Relaxed structures from a DFT study of I on Te's site at the intrinsic stacking fault on (111) in ZnTe (F-43m)

They can include metastable forms and reference structures, such as a clean host or a free molecule. Learned potentials proposed many of the starting structures, and made any amorphous part.

A guest at one site (ITe95Zn96, charge +1), relaxed in r2SCAN:
192
Lattice="12.9704 -7.4884 0 0 14.9769 0 0 0 28.2747" pbc="T T T"
Te 6.486 -3.744 2.625
Te 10.81 -3.745 2.626
Te 0.001 0 2.627
Te 4.324 -0.001 2.626
Te 8.648 0 2.626
Te 2.162 3.744 2.626
Te 6.486 3.744 2.625
Te 10.809 3.744 2.626
Te 0.001 7.488 2.625
Te 4.324 7.488 2.626
Te 8.648 7.488 2.626
Te 2.163 11.233 2.626
Zn 8.647 -4.992 3.497
Zn 2.163 -1.248 3.499
Zn 6.486 -1.248 3.499
Zn 10.809 -1.248 3.499
Zn 0.001 2.496 3.499
Zn 4.325 2.496 3.497
Zn 8.648 2.495 3.5
Zn 2.163 6.24 3.499
Zn 6.486 6.24 3.499
Zn 10.81 6.24 3.499
Zn 0.001 9.984 3.497
Zn 4.325 9.984 3.499
Te 8.644 -4.99 6.152
Te 2.163 -1.249 6.156
Te 6.486 -1.248 6.153
Te 10.808 -1.248 6.153
Te 0 2.497 6.156
Te 4.328 2.498 6.152
Te 8.647 2.495 6.153
Te 2.163 6.24 6.153
Te 6.485 6.241 6.153
Te 10.808 6.239 6.156
Te 0 9.98 6.152
Te 4.324 9.983 6.153
Zn 10.804 -6.238 7.012
Zn 4.328 -2.499 7.023
Zn 8.648 -2.495 7.027
Zn 6.487 1.247 7.027
Zn 10.808 1.247 7.027
Zn 2.167 1.251 7.012
Zn 0.001 4.996 7.023
Zn 4.324 4.994 7.027
Zn 8.644 4.99 7.023
Zn 2.164 8.735 7.027
Zn 6.484 8.735 7.027
Zn 0 12.475 7.012
Te 10.784 -6.226 9.682
Te 4.331 -2.501 9.679
Te 8.644 -2.494 9.682
Te 6.489 1.25 9.682
Te 10.808 1.244 9.682
Te 2.186 1.262 9.682
Te 0 5 9.679
Te 4.327 4.994 9.682
Te 8.64 4.988 9.679
Te 2.162 8.732 9.682
Te 6.481 8.738 9.682
Te 0 12.452 9.682
Zn 0 0 10.33
Zn 6.49 -3.747 10.574
Zn 10.81 -3.723 10.557
Zn 4.342 -0.012 10.557
Zn 8.647 0 10.57
Zn 6.48 3.741 10.574
Zn 10.789 3.734 10.557
Zn 2.161 3.766 10.557
Zn 0 7.494 10.574
Zn 4.323 7.488 10.57
Zn 8.629 7.477 10.557
Zn 2.181 11.223 10.557
Te 6.488 -3.746 13.233
Te 10.815 -3.717 13.222
I -0.001 0 13.235
Te 4.343 -0.019 13.222
Te 8.647 0 13.229
Te 6.482 3.742 13.233
Te 10.782 3.737 13.222
Te 2.155 3.771 13.222
Te 0 7.492 13.233
Te 4.323 7.488 13.229
Te 8.627 7.469 13.222
Te 2.188 11.225 13.222
Zn 8.636 -2.486 14.138
Zn 10.805 1.234 14.139
Zn 6.499 1.252 14.139
Zn 4.334 5.002 14.139
Zn 2.165 8.722 14.139
Zn 6.471 8.74 14.138
Zn 10.611 -6.127 14.205
Zn 4.339 -2.506 14.16
Zn 2.359 1.362 14.205
Zn 0 5.011 14.16
Zn 8.63 4.983 14.16
Zn 0 12.253 14.205
Te 10.802 -6.237 16.807
Te 4.326 -2.498 16.797
Te 8.645 -2.495 16.785
Te 6.487 1.249 16.785
Te 10.808 1.246 16.785
Te 2.168 1.251 16.807
Te 0 4.995 16.797
Te 4.325 4.994 16.785
Te 8.644 4.991 16.797
Te 2.162 8.734 16.785
Te 6.483 8.737 16.785
Te 0 12.473 16.807
Zn 6.491 -3.748 17.686
Zn 10.805 -3.726 17.692
Zn 0 0 17.678
Zn 4.342 -0.006 17.692
Zn 8.647 0 17.683
Zn 6.479 3.741 17.686
Zn 10.795 3.731 17.692
Zn 2.166 3.763 17.692
Zn 0 7.495 17.686
Zn 4.324 7.488 17.683
Zn 8.629 7.483 17.692
Zn 2.176 11.22 17.692
Te 6.486 -3.745 20.322
Te 10.807 -3.743 20.325
Te 0 0 20.311
Te 4.326 0.001 20.325
Te 8.647 0 20.319
Te 2.164 3.745 20.325
Te 6.485 3.744 20.322
Te 10.809 3.742 20.325
Te 0 7.488 20.322
Te 4.324 7.488 20.319
Te 8.645 7.489 20.325
Te 2.162 11.23 20.325
Zn 8.645 -4.991 21.21
Zn 2.164 -1.25 21.204
Zn 6.489 -1.249 21.208
Zn 10.809 -1.245 21.208
Zn 0 2.498 21.204
Zn 4.326 2.497 21.21
Zn 8.645 2.494 21.208
Zn 2.163 6.243 21.208
Zn 6.483 6.239 21.208
Zn 10.807 6.239 21.204
Zn 0 9.982 21.21
Zn 4.326 9.982 21.208
Te 8.648 -4.993 23.85
Te 2.161 -1.248 23.845
Te 6.486 -1.248 23.848
Te 10.809 -1.248 23.848
Te 0.001 2.494 23.845
Te 4.324 2.496 23.85
Te 8.648 2.495 23.848
Te 2.163 6.24 23.848
Te 6.486 6.24 23.848
Te 10.811 6.241 23.845
Te 0.001 9.984 23.85
Te 4.324 9.984 23.848
Zn 10.81 -6.241 24.729
Zn 4.324 -2.496 24.728
Zn 8.648 -2.496 24.731
Zn 2.162 1.248 24.729
Zn 6.486 1.247 24.73
Zn 10.809 1.248 24.73
Zn 0.001 4.991 24.728
Zn 4.324 4.992 24.73
Zn 8.648 4.992 24.728
Zn 2.163 8.736 24.731
Zn 6.486 8.736 24.73
Zn 0.001 12.48 24.729
Te 10.81 -6.241 27.374
Te 4.324 -2.496 27.373
Te 8.648 -2.497 27.375
Te 2.162 1.247 27.374
Te 6.486 1.247 27.375
Te 10.81 1.248 27.375
Te 0.001 4.991 27.373
Te 4.324 4.992 27.375
Te 8.648 4.992 27.373
Te 2.163 8.736 27.375
Te 6.486 8.736 27.375
Te 0.001 12.481 27.374
Zn 6.486 -3.744 28.251
Zn 10.81 -3.745 28.251
Zn 0.001 0 28.252
Zn 4.324 -0.001 28.251
Zn 8.648 0 28.252
Zn 2.162 3.744 28.251
Zn 6.487 3.744 28.251
Zn 10.81 3.744 28.251
Zn 0.001 7.488 28.251
Zn 4.325 7.488 28.252
Zn 8.648 7.488 28.251
Zn 2.163 11.233 28.251

A guest at one site (ITe95Zn96, charge +1), relaxed in r2SCAN:
192
Lattice="12.9704 -7.4884 0 0 14.9769 0 0 0 28.2747" pbc="T T T"
Te 6.485 -3.744 2.629
Te 10.809 -3.744 2.629
Te 0.001 0 2.629
Te 4.324 0 2.629
Te 8.647 0 2.629
Te 2.162 3.744 2.629
Te 6.485 3.744 2.63
Te 10.809 3.745 2.629
Te 0 7.488 2.629
Te 4.324 7.488 2.629
Te 8.647 7.489 2.629
Te 2.162 11.233 2.629
Zn 8.647 -4.992 3.506
Zn 2.162 -1.247 3.507
Zn 6.485 -1.248 3.506
Zn 10.809 -1.248 3.507
Zn 0.001 2.496 3.507
Zn 4.324 2.496 3.507
Zn 8.647 2.496 3.506
Zn 2.162 6.24 3.506
Zn 6.486 6.241 3.506
Zn 10.809 6.241 3.506
Zn 0 9.985 3.506
Zn 4.324 9.985 3.507
Te 8.647 -4.992 6.155
Te 2.162 -1.248 6.157
Te 6.486 -1.248 6.155
Te 10.809 -1.248 6.155
Te 0 2.496 6.157
Te 4.324 2.496 6.157
Te 8.648 2.496 6.155
Te 2.162 6.241 6.155
Te 6.486 6.241 6.155
Te 10.809 6.241 6.155
Te 0 9.984 6.155
Te 4.324 9.984 6.155
Zn 10.808 -6.24 7.028
Zn 4.325 -2.497 7.028
Zn 8.647 -2.496 7.029
Zn 2.162 1.248 7.028
Zn 6.486 1.248 7.028
Zn 10.809 1.248 7.03
Zn 0 4.993 7.028
Zn 4.324 4.993 7.028
Zn 8.647 4.992 7.029
Zn 2.162 8.737 7.029
Zn 6.486 8.737 7.03
Zn 0 12.48 7.028
Te 10.806 -6.239 9.682
Te 8.646 -2.496 9.681
Te 12.968 -2.494 9.682
Te 2.162 1.248 9.688
Te 6.488 1.249 9.682
Te 10.809 1.248 9.682
Te 4.326 4.995 9.682
Te 8.648 4.993 9.681
Te 2.162 8.736 9.681
Te 6.485 8.737 9.682
Te -0.001 12.478 9.682
Te 4.324 12.478 9.682
Zn 4.329 -0.003 10.547
Zn 2.162 3.751 10.547
Zn 12.965 7.485 10.547
Zn 6.488 -3.746 10.561
Zn 10.807 -3.743 10.557
Zn 8.65 -0.001 10.561
Zn 6.487 3.745 10.557
Zn 10.807 3.743 10.561
Zn 0 7.491 10.561
Zn 4.324 7.491 10.561
Zn 8.645 7.488 10.561
Zn 2.162 11.231 10.557
Te 6.488 -3.747 13.226
Te 10.802 -3.741 13.224
Te 4.348 -0.015 13.228
Te 8.651 -0.002 13.226
Te 6.492 3.748 13.224
Te 10.805 3.742 13.226
Te 2.162 3.773 13.228
Te -0.001 7.492 13.226
Te 4.324 7.492 13.226
Te 8.643 7.487 13.226
Te 12.945 7.474 13.228
Te 2.162 11.225 13.224
Zn 2.162 1.248 13.881
Zn 10.79 -6.229 14.106
Zn 8.642 -2.493 14.121
Zn 12.951 -2.486 14.107
Zn 10.808 1.248 14.119
Zn 6.503 1.259 14.107
Zn 4.342 5.002 14.107
Zn 8.652 4.995 14.121
Zn 2.162 8.73 14.121
Zn 6.485 8.736 14.119
Zn 0 12.459 14.107
Zn 4.323 12.459 14.107
Te 10.789 -6.222 16.77
Te 8.644 -2.494 16.779
Te 12.945 -2.488 16.77
I 2.162 1.248 16.78
Te 10.809 1.248 16.777
Te 6.505 1.266 16.77
Te 4.349 5 16.77
Te 8.651 4.994 16.779
Te 2.162 8.732 16.779
Te 6.485 8.736 16.777
Te 0.006 12.454 16.77
Te 4.318 12.454 16.77
Zn 10.793 -3.735 17.698
Zn 4.52 -0.114 17.749
Zn 8.661 -0.005 17.681
Zn 12.967 0.015 17.681
Zn 10.798 3.734 17.681
Zn 6.502 3.754 17.698
Zn 2.162 3.971 17.749
Zn 12.773 7.375 17.749
Zn 4.327 7.503 17.681
Zn 8.633 7.484 17.681
Zn 2.162 11.214 17.698
Zn 6.496 11.222 17.681
Te 10.798 -3.738 20.327
Te 0.004 0.002 20.342
Te 4.32 0.002 20.342
Te 8.646 0.002 20.319
Te 12.969 -0.002 20.319
Te 2.162 3.74 20.342
Te 10.811 3.744 20.319
Te 6.496 3.75 20.327
Te 4.325 7.486 20.319
Te 8.648 7.491 20.319
Te 2.162 11.22 20.327
Te 6.483 11.232 20.319
Zn 12.948 -4.979 21.217
Zn 6.498 -1.256 21.219
Zn 10.806 -1.24 21.215
Zn 4.346 2.509 21.217
Zn 8.655 2.494 21.215
Zn 12.965 2.49 21.215
Zn 6.487 6.248 21.215
Zn 10.796 6.233 21.219
Zn 2.162 6.255 21.219
Zn 4.329 9.979 21.215
Zn 8.639 9.982 21.215
Zn 2.162 13.702 21.217
Te 8.645 -4.992 23.852
Te 2.162 -1.249 23.851
Te 6.486 -1.248 23.853
Te 10.808 -1.247 23.852
Te -0.001 2.496 23.851
Te 4.324 2.497 23.851
Te 8.649 2.496 23.852
Te 2.162 6.241 23.853
Te 6.486 6.242 23.852
Te 10.808 6.24 23.853
Te -0.001 9.983 23.852
Te 4.324 9.983 23.852
Zn 8.648 -2.497 24.738
Zn 12.969 -2.494 24.737
Zn 2.162 1.248 24.736
Zn 6.489 1.248 24.737
Zn 10.809 1.248 24.74
Zn 4.326 4.995 24.737
Zn 8.646 4.992 24.738
Zn 2.162 8.738 24.738
Zn 6.485 8.736 24.74
Zn 10.806 8.737 24.737
Zn -0.001 12.478 24.737
Zn 4.325 12.478 24.737
Te 10.809 -6.24 27.377
Te 4.323 -2.496 27.377
Te 8.647 -2.496 27.378
Te 2.162 1.248 27.375
Te 6.485 1.248 27.377
Te 10.809 1.248 27.379
Te 0 4.992 27.377
Te 4.324 4.992 27.377
Te 8.647 4.992 27.378
Te 2.162 8.736 27.378
Te 6.485 8.737 27.379
Te 0 12.481 27.377
Zn 6.485 -3.744 28.26
Zn 10.809 -3.744 28.26
Zn 0 0 28.258
Zn 4.324 0 28.258
Zn 8.647 0 28.26
Zn 2.162 3.744 28.258
Zn 6.486 3.744 28.26
Zn 10.809 3.744 28.26
Zn 0 7.488 28.26
Zn 4.324 7.488 28.26
Zn 8.647 7.489 28.26
Zn 2.162 11.233 28.26

A guest at one site (ITe95Zn96, charge +1), relaxed in r2SCAN:
192
Lattice="12.9704 -7.4884 0 0 14.9769 0 0 0 28.2747" pbc="T T T"
Te 6.486 -3.745 2.622
Te 10.806 -3.742 2.622
Te -0.001 0 2.625
Te 4.325 -0.001 2.624
Te 8.649 0 2.622
Te 2.162 3.746 2.625
Te 6.489 3.746 2.622
Te 10.809 3.743 2.623
Te -0.001 7.49 2.623
Te 4.325 7.49 2.623
Te 8.646 7.489 2.623
Te 2.162 11.229 2.622
Zn 8.647 -4.993 3.497
Zn 12.966 -4.989 3.482
Zn 6.489 -1.25 3.491
Zn 10.81 -1.246 3.497
Zn 4.328 2.499 3.482
Zn 8.648 2.495 3.497
Zn 2.162 6.245 3.491
Zn 6.485 6.242 3.497
Zn 10.805 6.238 3.491
Zn -0.001 9.985 3.497
Zn 4.325 9.985 3.497
Zn 2.162 13.724 3.482
Te 6.496 -1.254 6.148
Te 10.798 6.234 6.149
Te 2.162 6.253 6.148
Te 8.645 -4.992 6.153
Te 12.946 -4.978 6.151
Te 10.808 -1.246 6.153
Te 4.347 2.51 6.151
Te 8.649 2.496 6.153
Te 12.969 2.495 6.153
Te 6.486 6.243 6.153
Te 4.325 9.984 6.153
Te 2.162 13.701 6.151
Zn 2.162 1.248 6.798
Zn 4.347 -2.501 7.023
Zn 8.656 -2.501 7.04
Zn 6.501 1.231 7.023
Zn 10.809 1.248 7.036
Zn 0.007 5.016 7.023
Zn 4.316 5.016 7.023
Zn 8.638 4.987 7.04
Zn 12.947 4.987 7.023
Zn 2.162 8.748 7.04
Zn 6.485 8.737 7.036
Zn 10.792 8.719 7.023
Te 10.789 -6.223 9.678
Te 8.645 -2.495 9.689
Te 12.946 -2.487 9.678
I 2.161 1.248 9.69
Te 10.808 1.249 9.686
Te 6.504 1.265 9.678
Te 4.347 5.001 9.678
Te 8.648 4.994 9.689
Te 2.161 8.735 9.689
Te 6.485 8.737 9.686
Te 0.004 12.456 9.678
Te 4.318 12.456 9.678
Zn 10.793 -3.735 10.609
Zn 8.661 -0.004 10.591
Zn 12.967 0.015 10.591
Zn 10.797 3.735 10.591
Zn 6.5 3.753 10.609
Zn 4.326 7.504 10.591
Zn 8.632 7.484 10.591
Zn 2.161 11.216 10.609
Zn 6.496 11.223 10.591
Zn 4.519 -0.113 10.661
Zn 2.161 3.971 10.661
Zn 12.775 7.376 10.66
Te 6.486 -3.746 13.238
Te 10.806 -3.743 13.248
Te 8.649 -0.001 13.238
Te 6.487 3.746 13.248
Te 10.806 3.743 13.238
Te -0.001 7.491 13.238
Te 4.323 7.491 13.238
Te 8.644 7.488 13.238
Te 2.161 11.23 13.248
Te 4.329 -0.003 13.262
Te 2.161 3.751 13.262
Te 12.964 7.485 13.262
Zn 8.641 -2.493 14.144
Zn 2.161 1.248 14.138
Zn 10.808 1.248 14.142
Zn 8.651 4.995 14.144
Zn 2.161 8.731 14.144
Zn 6.484 8.737 14.142
Zn 12.955 -2.483 14.151
Zn 6.503 1.255 14.151
Zn 4.337 5.005 14.151
Zn 12.966 4.973 14.151
Zn 10.789 8.743 14.151
Zn 4.327 12.462 14.151
Te 10.806 -6.24 16.792
Te 8.646 -2.495 16.789
Te 12.969 -2.494 16.792
Te 2.162 1.248 16.78
Te 6.487 1.249 16.792
Te 10.809 1.248 16.787
Te 4.325 4.994 16.792
Te 8.648 4.993 16.789
Te 2.162 8.735 16.789
Te 6.485 8.737 16.787
Te -0.001 12.479 16.792
Te 4.324 12.479 16.792
Zn 6.488 -3.746 17.68
Zn 10.806 -3.743 17.681
Zn 4.326 -0.001 17.677
Zn 8.65 -0.001 17.681
Zn 2.162 3.747 17.677
Zn 6.488 3.746 17.681
Zn 10.806 3.742 17.681
Zn -0.001 7.492 17.681
Zn 4.324 7.492 17.68
Zn 8.644 7.488 17.681
Zn 12.968 7.487 17.677
Zn 2.162 11.23 17.681
Te 6.486 -3.745 20.319
Te 10.809 -3.744 20.319
Te 0.002 0 20.315
Te 4.323 0 20.315
Te 8.648 0 20.319
Te 2.162 3.743 20.315
Te 6.486 3.744 20.319
Te 10.809 3.744 20.319
Te 0 7.488 20.319
Te 4.324 7.488 20.319
Te 8.647 7.489 20.319
Te 2.162 11.232 20.319
Zn 8.647 -4.992 21.2
Zn 2.162 -1.249 21.199
Zn 6.485 -1.248 21.198
Zn 10.809 -1.248 21.2
Zn 0 2.496 21.199
Zn 4.324 2.496 21.199
Zn 8.648 2.496 21.2
Zn 2.162 6.24 21.198
Zn 6.486 6.24 21.2
Zn 10.81 6.24 21.198
Zn 0 9.984 21.2
Zn 4.324 9.984 21.2
Te 8.648 -4.992 23.845
Te 2.163 -1.248 23.843
Te 6.485 -1.248 23.843
Te 10.81 -1.248 23.845
Te 0.001 2.496 23.843
Te 4.324 2.496 23.843
Te 8.648 2.496 23.845
Te 2.163 6.24 23.843
Te 6.486 6.24 23.845
Te 10.81 6.241 23.843
Te 0.001 9.985 23.845
Te 4.324 9.985 23.845
Zn 10.81 -6.241 24.721
Zn 4.324 -2.496 24.721
Zn 8.647 -2.496 24.721
Zn 2.163 1.248 24.721
Zn 6.486 1.248 24.721
Zn 10.81 1.248 24.721
Zn 0.001 4.992 24.721
Zn 4.324 4.992 24.721
Zn 8.648 4.993 24.721
Zn 2.163 8.736 24.721
Zn 6.486 8.736 24.721
Zn 0.001 12.481 24.721
Te 10.809 -6.241 27.371
Te 4.324 -2.496 27.371
Te 8.647 -2.496 27.37
Te 2.163 1.248 27.371
Te 6.486 1.248 27.371
Te 10.809 1.248 27.37
Te 0.001 4.992 27.371
Te 4.324 4.992 27.371
Te 8.648 4.993 27.37
Te 2.163 8.736 27.37
Te 6.486 8.737 27.37
Te 0.001 12.481 27.371
Zn 6.486 -3.745 28.244
Zn 10.809 -3.744 28.242
Zn 0.001 0 28.243
Zn 4.324 0 28.243
Zn 8.648 0 28.244
Zn 2.163 3.744 28.243
Zn 6.486 3.744 28.242
Zn 10.809 3.744 28.244
Zn 0.001 7.489 28.244
Zn 4.325 7.489 28.244
Zn 8.647 7.489 28.244
Zn 2.163 11.232 28.242

A guest at one site (ITe95Zn96, charge +1), relaxed in r2SCAN:
192
Lattice="12.9704 -7.4884 0 0 14.9769 0 0 0 28.2747" pbc="T T T"
Te 6.483 -3.743 2.628
Te 10.786 -3.735 2.618
I 0 0 2.63
Te 4.343 0.016 2.618
Te 8.647 0.001 2.626
Te 6.487 3.746 2.628
Te 10.813 3.72 2.618
Te 2.185 3.753 2.618
Te 0 7.486 2.628
Te 4.323 7.489 2.626
Te 8.628 7.504 2.618
Te 2.158 11.209 2.618
Zn 8.632 -4.983 3.54
Zn 6.5 -1.252 3.525
Zn 10.806 -1.232 3.525
Zn 4.338 2.505 3.54
Zn 8.636 2.487 3.525
Zn 6.471 6.236 3.525
Zn 2.165 6.256 3.525
Zn 0 9.968 3.54
Zn 4.335 9.975 3.525
Zn 2.356 -1.36 3.598
Zn 0 2.721 3.598
Zn 10.614 6.128 3.598
Te 8.637 -4.986 6.171
Te 2.158 -1.245 6.191
Te 6.484 -1.245 6.165
Te 10.807 -1.249 6.165
Te 0 2.492 6.191
Te 4.333 2.502 6.171
Te 8.649 2.496 6.165
Te 2.163 6.239 6.165
Te 6.486 6.243 6.165
Te 10.813 6.243 6.191
Te 0 9.974 6.171
Te 4.321 9.985 6.165
Zn 10.785 -6.226 7.065
Zn 4.337 -2.503 7.066
Zn 8.645 -2.488 7.061
Zn 6.493 1.247 7.061
Zn 10.804 1.244 7.061
Zn 2.185 1.262 7.065
Zn 0 5.009 7.066
Zn 4.325 5 7.061
Zn 8.633 4.985 7.066
Zn 2.167 8.732 7.06
Zn 6.478 8.735 7.061
Zn 0 12.455 7.065
Te 10.808 -6.239 9.698
Te 4.324 -2.496 9.699
Te 8.646 -2.494 9.697
Te 2.163 1.25 9.698
Te 6.487 1.249 9.697
Te 10.808 1.247 9.697
Te 0 4.994 9.699
Te 4.324 4.994 9.697
Te 8.646 4.993 9.699
Te 2.162 8.736 9.697
Te 6.484 8.738 9.697
Te 0 12.48 9.698
Zn 6.487 -3.744 10.589
Zn 10.807 -3.74 10.589
Zn 0 0.001 10.587
Zn 4.327 0.001 10.589
Zn 8.647 0.001 10.59
Zn 2.164 3.748 10.589
Zn 6.484 3.744 10.589
Zn 10.807 3.742 10.589
Zn 0 7.491 10.589
Zn 4.324 7.489 10.59
Zn 8.643 7.49 10.589
Zn 2.163 11.23 10.589
Te 6.485 -3.743 13.238
Te 10.808 -3.743 13.237
Te 0 0.001 13.236
Te 4.323 0.001 13.237
Te 8.647 0.001 13.239
Te 2.162 3.745 13.237
Te 6.485 3.745 13.238
Te 10.809 3.745 13.237
Te 0 7.49 13.238
Te 4.323 7.489 13.239
Te 8.647 7.489 13.237
Te 2.162 11.234 13.237
Zn 10.808 -6.239 14.128
Zn 4.323 -2.495 14.129
Zn 8.647 -2.495 14.129
Zn 2.162 1.249 14.128
Zn 6.485 1.249 14.129
Zn 10.808 1.249 14.129
Zn 0 4.993 14.129
Zn 4.323 4.993 14.129
Zn 8.647 4.993 14.129
Zn 2.161 8.737 14.129
Zn 6.485 8.737 14.129
Zn 0 12.481 14.128
Te 10.809 -6.239 16.78
Te 4.324 -2.495 16.781
Te 8.647 -2.495 16.781
Te 2.162 1.249 16.78
Te 6.485 1.249 16.781
Te 10.809 1.25 16.781
Te 0 4.994 16.781
Te 4.323 4.993 16.781
Te 8.647 4.993 16.781
Te 2.162 8.738 16.781
Te 6.486 8.738 16.781
Te 0 12.482 16.78
Zn 6.486 -3.743 17.662
Zn 10.809 -3.743 17.663
Zn 0 0.001 17.662
Zn 4.323 0.001 17.663
Zn 8.647 0.001 17.662
Zn 2.162 3.745 17.663
Zn 6.485 3.745 17.662
Zn 10.809 3.746 17.663
Zn 0 7.49 17.662
Zn 4.324 7.49 17.662
Zn 8.647 7.489 17.663
Zn 2.162 11.234 17.663
Te 6.485 -3.743 20.31
Te 10.809 -3.743 20.31
Te 0 0.001 20.31
Te 4.324 0.001 20.31
Te 8.647 0.001 20.309
Te 2.162 3.745 20.31
Te 6.485 3.745 20.31
Te 10.808 3.745 20.31
Te 0 7.489 20.31
Te 4.324 7.49 20.309
Te 8.647 7.489 20.31
Te 2.162 11.234 20.31
Zn 8.647 -4.991 21.182
Zn 2.162 -1.247 21.183
Zn 6.486 -1.247 21.183
Zn 10.808 -1.246 21.183
Zn 0 2.497 21.183
Zn 4.324 2.497 21.182
Zn 8.647 2.497 21.183
Zn 2.162 6.242 21.183
Zn 6.485 6.241 21.183
Zn 10.809 6.241 21.183
Zn 0 9.985 21.182
Zn 4.324 9.985 21.183
Te 8.644 -4.99 23.836
Te 2.163 -1.248 23.838
Te 6.487 -1.247 23.836
Te 10.808 -1.246 23.836
Te 0 2.498 23.838
Te 4.327 2.499 23.836
Te 8.646 2.496 23.836
Te 2.163 6.242 23.836
Te 6.484 6.241 23.836
Te 10.807 6.24 23.838
Te 0 9.982 23.836
Te 4.324 9.984 23.836
Zn 10.804 -6.237 24.696
Zn 4.327 -2.498 24.705
Zn 8.648 -2.494 24.711
Zn 6.486 1.247 24.711
Zn 10.807 1.249 24.711
Zn 2.166 1.251 24.696
Zn 0 4.998 24.704
Zn 4.323 4.994 24.711
Zn 8.643 4.991 24.704
Zn 2.163 8.737 24.711
Zn 6.485 8.736 24.711
Zn 0 12.477 24.696
Te 10.785 -6.226 27.365
Te 4.334 -2.502 27.362
Te 8.647 -2.494 27.367
Te 6.487 1.248 27.367
Te 10.807 1.248 27.367
Te 2.186 1.262 27.365
Te 0 5.005 27.362
Te 4.324 4.995 27.367
Te 8.636 4.987 27.362
Te 2.163 8.736 27.367
Te 6.483 8.736 27.367
Te 0 12.454 27.365
Zn 0 0.001 28.012
Zn 10.816 -3.721 28.237
Zn 4.34 -0.017 28.237
Zn 10.785 3.74 28.237
Zn 2.154 3.768 28.237
Zn 8.631 7.471 28.237
Zn 2.185 11.228 28.237
Zn 6.494 -3.749 28.253
Zn 8.647 0.001 28.25
Zn 6.476 3.739 28.253
Zn 0 7.5 28.253
Zn 4.324 7.489 28.25
